Relaxed structures from a DFT study of the reaction Cl* + H* → HCl(g) (recombinative desorption) at two neighbouring atoms of a step's edge (Si-Cl and Si-H) on otherwise H-covered 4H-SiC(000-1) with bilayer steps

They can include metastable forms and reference structures, such as a clean host or a free molecule. Learned potentials proposed many of the starting structures, and made any amorphous part.

A slab (C80ClH71Si80), relaxed in r2SCAN+rVV10 with the first 96 atoms held:
232
Lattice="12.2996 0 0 0 21.3035 0 0 0 20" pbc="T T F"
H 0 0 6
H 3.075 0 6
H 6.15 0 6
H 9.225 0 6
H 1.537 2.663 6
H 4.612 2.663 6
H 7.687 2.663 6
H 10.762 2.663 6
H 0 5.326 6
H 3.075 5.326 6
H 6.15 5.326 6
H 9.225 5.326 6
H 1.537 7.989 6
H 4.612 7.989 6
H 7.687 7.989 6
H 10.762 7.989 6
H 0 10.652 6
H 3.075 10.652 6
H 6.15 10.652 6
H 9.225 10.652 6
H 1.537 13.315 6
H 4.612 13.315 6
H 7.687 13.315 6
H 10.762 13.315 6
H 0 15.978 6
H 3.075 15.978 6
H 6.15 15.978 6
H 9.225 15.978 6
H 1.537 18.641 6
H 4.612 18.641 6
H 7.687 18.641 6
H 10.762 18.641 6
Si 0 0 7.49
Si 3.075 0 7.49
Si 6.15 0 7.49
Si 9.225 0 7.49
Si 1.537 2.663 7.49
Si 4.612 2.663 7.49
Si 7.687 2.663 7.49
Si 10.762 2.663 7.49
Si 0 5.326 7.49
Si 3.075 5.326 7.49
Si 6.15 5.326 7.49
Si 9.225 5.326 7.49
Si 1.537 7.989 7.49
Si 4.612 7.989 7.49
Si 7.687 7.989 7.49
Si 10.762 7.989 7.49
Si 0 10.652 7.49
Si 3.075 10.652 7.49
Si 6.15 10.652 7.49
Si 9.225 10.652 7.49
Si 1.537 13.315 7.49
Si 4.612 13.315 7.49
Si 7.687 13.315 7.49
Si 10.762 13.315 7.49
Si 0 15.978 7.49
Si 3.075 15.978 7.49
Si 6.15 15.978 7.49
Si 9.225 15.978 7.49
Si 1.537 18.641 7.49
Si 4.612 18.641 7.49
Si 7.687 18.641 7.49
Si 10.762 18.641 7.49
C 0 1.775 8.117
C 3.075 1.775 8.117
C 6.15 1.775 8.117
C 9.225 1.775 8.117
C 1.537 4.438 8.117
C 4.612 4.438 8.117
C 7.687 4.438 8.117
C 10.762 4.438 8.117
C 0 7.101 8.117
C 3.075 7.101 8.117
C 6.15 7.101 8.117
C 9.225 7.101 8.117
C 1.537 9.764 8.117
C 4.612 9.764 8.117
C 7.687 9.764 8.117
C 10.762 9.764 8.117
C 0 12.427 8.117
C 3.075 12.427 8.117
C 6.15 12.427 8.117
C 9.225 12.427 8.117
C 1.537 15.09 8.117
C 4.612 15.09 8.117
C 7.687 15.09 8.117
C 10.762 15.09 8.117
C 0 17.753 8.117
C 3.075 17.753 8.117
C 6.15 17.753 8.117
C 9.225 17.753 8.117
C 1.537 20.416 8.117
C 4.612 20.416 8.117
C 7.687 20.416 8.117
C 10.762 20.416 8.117
Si 0 1.779 10.002
Si 3.075 1.779 10.003
Si 6.15 1.78 10.003
Si 9.225 1.779 10.002
Si 1.537 4.441 9.999
Si 4.611 4.439 9.996
Si 7.689 4.439 9.996
Si 10.762 4.441 9.999
Si 0 7.103 10
Si 3.074 7.101 9.998
Si 6.15 7.091 10.004
Si 9.226 7.101 9.998
Si 1.537 9.761 9.999
Si 4.609 9.757 10.005
Si 7.69 9.757 10.005
Si 10.763 9.761 9.999
Si 0 12.424 9.998
Si 3.074 12.423 9.998
Si 6.15 12.424 9.997
Si 9.225 12.423 9.998
Si 1.537 15.09 10.008
Si 4.612 15.09 10.008
Si 7.687 15.09 10.008
Si 10.762 15.09 10.008
Si 0 17.748 10.014
Si 3.075 17.748 10.014
Si 6.15 17.748 10.014
Si 9.225 17.748 10.014
Si 1.538 20.423 9.986
Si 4.613 20.423 9.986
Si 7.687 20.423 9.986
Si 10.762 20.423 9.986
C 1.537 0.888 10.591
C 4.612 0.889 10.591
C 7.687 0.889 10.591
C 10.763 0.889 10.591
C 0 3.555 10.591
C 3.074 3.554 10.591
C 6.15 3.556 10.591
C 9.225 3.553 10.591
C 1.537 6.216 10.583
C 4.606 6.212 10.574
C 7.694 6.212 10.574
C 10.763 6.216 10.583
C 0 8.875 10.632
C 3.073 8.874 10.632
C 9.226 8.874 10.632
C 1.538 11.534 10.63
C 4.613 11.533 10.628
C 7.686 11.533 10.628
C 10.762 11.534 10.629
C 0 14.196 10.628
C 3.075 14.196 10.628
C 6.15 14.196 10.628
C 9.224 14.195 10.628
C 0 19.537 10.567
C 3.075 19.537 10.567
C 6.15 19.537 10.567
C 9.225 19.537 10.567
C 6.15 8.859 10.664
C 1.537 16.867 10.663
C 4.613 16.867 10.664
C 7.687 16.867 10.664
C 10.762 16.867 10.663
H 1.537 0.883 11.692
H 4.612 0.883 11.692
H 7.687 0.884 11.692
H 10.762 0.883 11.692
H 0 3.558 11.692
H 3.077 3.559 11.692
H 6.15 3.564 11.692
H 9.223 3.558 11.692
H 1.539 6.201 11.682
H 4.602 6.191 11.671
H 7.698 6.191 11.671
H 10.761 6.2 11.682
H 0 19.585 11.661
H 3.075 19.585 11.661
H 6.15 19.585 11.661
H 9.225 19.585 11.661
Si 0 8.873 12.513
Si 3.068 8.87 12.512
Si 6.15 8.915 12.542
Si 9.231 8.87 12.512
Si 1.536 11.522 12.52
Si 4.609 11.529 12.517
Si 7.69 11.529 12.516
Si 10.764 11.522 12.52
Si 0 14.178 12.516
Si 3.074 14.179 12.516
Si 6.15 14.179 12.516
Si 9.225 14.179 12.516
Si 1.537 16.847 12.564
Si 4.612 16.847 12.564
Si 7.687 16.847 12.564
Si 10.762 16.847 12.564
H 0 7.473 13.041
H 3.059 7.473 13.038
H 9.241 7.473 13.038
C 1.536 9.744 13.121
C 4.605 9.749 13.124
C 7.695 9.749 13.124
C 10.763 9.744 13.121
C 0 12.404 13.116
C 3.073 12.404 13.116
C 6.15 12.403 13.115
C 9.227 12.404 13.116
C 1.537 15.055 13.115
C 4.612 15.054 13.115
C 7.688 15.054 13.115
C 10.762 15.055 13.114
C 0 17.605 13.312
C 3.075 17.604 13.312
C 6.15 17.605 13.313
C 9.225 17.605 13.312
H 0 18.696 13.3
H 3.075 18.695 13.299
H 6.149 18.695 13.299
H 9.224 18.695 13.299
Cl 6.15 7.062 13.564
H 1.537 9.743 14.22
H 10.763 9.743 14.22
H 4.6 9.753 14.223
H 7.698 9.754 14.223
H 0 12.41 14.217
H 3.075 12.41 14.217
H 6.15 12.409 14.216
H 9.224 12.41 14.217
H 1.537 15.043 14.215
H 4.612 15.042 14.216
H 7.688 15.042 14.216
H 10.762 15.042 14.215
H 0 17.305 14.369
H 3.074 17.305 14.369
H 6.149 17.306 14.37
H 9.225 17.306 14.369

A slab (C80H70Si80, net moment 2 μB), relaxed in r2SCAN+rVV10 with the first 96 atoms held:
230
Lattice="12.2996 0 0 0 21.3035 0 0 0 20" pbc="T T F"
H 0 0 6
H 3.075 0 6
H 6.15 0 6
H 9.225 0 6
H 1.537 2.663 6
H 4.612 2.663 6
H 7.687 2.663 6
H 10.762 2.663 6
H 0 5.326 6
H 3.075 5.326 6
H 6.15 5.326 6
H 9.225 5.326 6
H 1.537 7.989 6
H 4.612 7.989 6
H 7.687 7.989 6
H 10.762 7.989 6
H 0 10.652 6
H 3.075 10.652 6
H 6.15 10.652 6
H 9.225 10.652 6
H 1.537 13.315 6
H 4.612 13.315 6
H 7.687 13.315 6
H 10.762 13.315 6
H 0 15.978 6
H 3.075 15.978 6
H 6.15 15.978 6
H 9.225 15.978 6
H 1.537 18.641 6
H 4.612 18.641 6
H 7.687 18.641 6
H 10.762 18.641 6
Si 0 0 7.49
Si 3.075 0 7.49
Si 6.15 0 7.49
Si 9.225 0 7.49
Si 1.537 2.663 7.49
Si 4.612 2.663 7.49
Si 7.687 2.663 7.49
Si 10.762 2.663 7.49
Si 0 5.326 7.49
Si 3.075 5.326 7.49
Si 6.15 5.326 7.49
Si 9.225 5.326 7.49
Si 1.537 7.989 7.49
Si 4.612 7.989 7.49
Si 7.687 7.989 7.49
Si 10.762 7.989 7.49
Si 0 10.652 7.49
Si 3.075 10.652 7.49
Si 6.15 10.652 7.49
Si 9.225 10.652 7.49
Si 1.537 13.315 7.49
Si 4.612 13.315 7.49
Si 7.687 13.315 7.49
Si 10.762 13.315 7.49
Si 0 15.978 7.49
Si 3.075 15.978 7.49
Si 6.15 15.978 7.49
Si 9.225 15.978 7.49
Si 1.537 18.641 7.49
Si 4.612 18.641 7.49
Si 7.687 18.641 7.49
Si 10.762 18.641 7.49
C 0 1.775 8.117
C 3.075 1.775 8.117
C 6.15 1.775 8.117
C 9.225 1.775 8.117
C 1.537 4.438 8.117
C 4.612 4.438 8.117
C 7.687 4.438 8.117
C 10.762 4.438 8.117
C 0 7.101 8.117
C 3.075 7.101 8.117
C 6.15 7.101 8.117
C 9.225 7.101 8.117
C 1.537 9.764 8.117
C 4.612 9.764 8.117
C 7.687 9.764 8.117
C 10.762 9.764 8.117
C 0 12.427 8.117
C 3.075 12.427 8.117
C 6.15 12.427 8.117
C 9.225 12.427 8.117
C 1.537 15.09 8.117
C 4.612 15.09 8.117
C 7.687 15.09 8.117
C 10.762 15.09 8.117
C 0 17.753 8.117
C 3.075 17.753 8.117
C 6.15 17.753 8.117
C 9.225 17.753 8.117
C 1.537 20.416 8.117
C 4.612 20.416 8.117
C 7.687 20.416 8.117
C 10.762 20.416 8.117
Si 0 1.78 10.002
Si 3.075 1.779 10.002
Si 6.15 1.779 10.002
Si 9.225 1.779 10.002
Si 1.538 4.442 9.999
Si 4.612 4.443 10
Si 7.687 4.442 9.999
Si 10.762 4.441 9.998
Si 0 7.103 10
Si 3.075 7.105 10
Si 6.149 7.105 10
Si 9.224 7.103 10
Si 1.535 9.762 9.998
Si 4.612 9.765 9.997
Si 7.689 9.762 9.998
Si 10.762 9.76 10
Si -0.001 12.421 9.999
Si 3.074 12.421 9.999
Si 6.15 12.421 9.999
Si 9.225 12.421 9.999
Si 1.537 15.088 10.008
Si 4.612 15.087 10.008
Si 7.687 15.088 10.008
Si 10.762 15.088 10.008
Si 0 17.746 10.014
Si 3.075 17.746 10.014
Si 6.15 17.746 10.014
Si 9.225 17.746 10.014
Si 1.538 20.422 9.986
Si 4.612 20.422 9.986
Si 7.687 20.422 9.986
Si 10.762 20.422 9.986
C 1.537 0.889 10.59
C 4.612 0.889 10.59
C 7.687 0.889 10.59
C 10.762 0.889 10.59
C 0 3.555 10.591
C 3.075 3.555 10.592
C 6.15 3.555 10.592
C 9.225 3.555 10.591
C 1.539 6.218 10.584
C 4.612 6.219 10.584
C 7.686 6.218 10.584
C 10.762 6.216 10.582
C 0 8.874 10.632
C 3.075 8.881 10.623
C 6.149 8.881 10.623
C 9.225 8.873 10.632
C 1.537 11.532 10.632
C 4.612 11.533 10.633
C 7.688 11.532 10.632
C 10.762 11.532 10.63
C 0 14.194 10.629
C 3.075 14.193 10.629
C 6.15 14.193 10.629
C 9.225 14.194 10.629
C 0 19.536 10.567
C 3.075 19.536 10.567
C 6.15 19.536 10.567
C 9.225 19.536 10.567
C 1.537 16.865 10.664
C 4.612 16.865 10.664
C 7.687 16.865 10.664
C 10.762 16.866 10.664
H 1.537 0.883 11.692
H 4.612 0.883 11.692
H 7.687 0.883 11.692
H 10.762 0.883 11.692
H 0 3.559 11.692
H 3.075 3.558 11.693
H 6.15 3.558 11.693
H 9.225 3.559 11.692
H 1.546 6.21 11.684
H 4.612 6.219 11.686
H 7.678 6.21 11.684
H 10.762 6.199 11.682
H 0 19.584 11.661
H 3.075 19.583 11.661
H 6.15 19.583 11.661
H 9.225 19.584 11.661
Si 3.073 8.865 12.504
Si 6.151 8.864 12.504
Si 9.229 8.862 12.513
Si 12.295 8.862 12.513
Si 1.538 11.512 12.52
Si 4.612 11.513 12.52
Si 7.687 11.512 12.52
Si 10.762 11.514 12.521
Si 0 14.171 12.517
Si 3.075 14.17 12.517
Si 6.15 14.17 12.517
Si 9.224 14.171 12.517
Si 1.538 16.84 12.564
Si 4.612 16.839 12.564
Si 7.687 16.84 12.564
Si 10.762 16.841 12.564
H 9.238 7.461 13.035
H 12.287 7.461 13.035
C 1.532 9.727 13.126
C 4.612 9.726 13.133
C 7.693 9.727 13.126
C 10.762 9.735 13.12
C 0 12.396 13.118
C 3.074 12.393 13.119
C 6.15 12.393 13.119
C 9.225 12.396 13.118
C 1.538 15.047 13.115
C 4.612 15.046 13.115
C 7.687 15.047 13.115
C 10.762 15.048 13.115
C 0 17.598 13.314
C 3.075 17.597 13.314
C 6.149 17.597 13.314
C 9.224 17.598 13.314
H 0.001 18.688 13.302
H 3.076 18.688 13.302
H 6.149 18.688 13.302
H 9.224 18.688 13.302
H 1.533 9.73 14.225
H 4.612 9.729 14.23
H 7.692 9.73 14.225
H 10.762 9.736 14.22
H 0 12.404 14.218
H 3.075 12.404 14.219
H 6.15 12.404 14.219
H 9.225 12.404 14.218
H 1.538 15.036 14.216
H 4.612 15.035 14.216
H 7.687 15.036 14.216
H 10.762 15.036 14.216
H 0 17.297 14.37
H 3.075 17.296 14.37
H 6.15 17.296 14.37
H 9.225 17.297 14.37
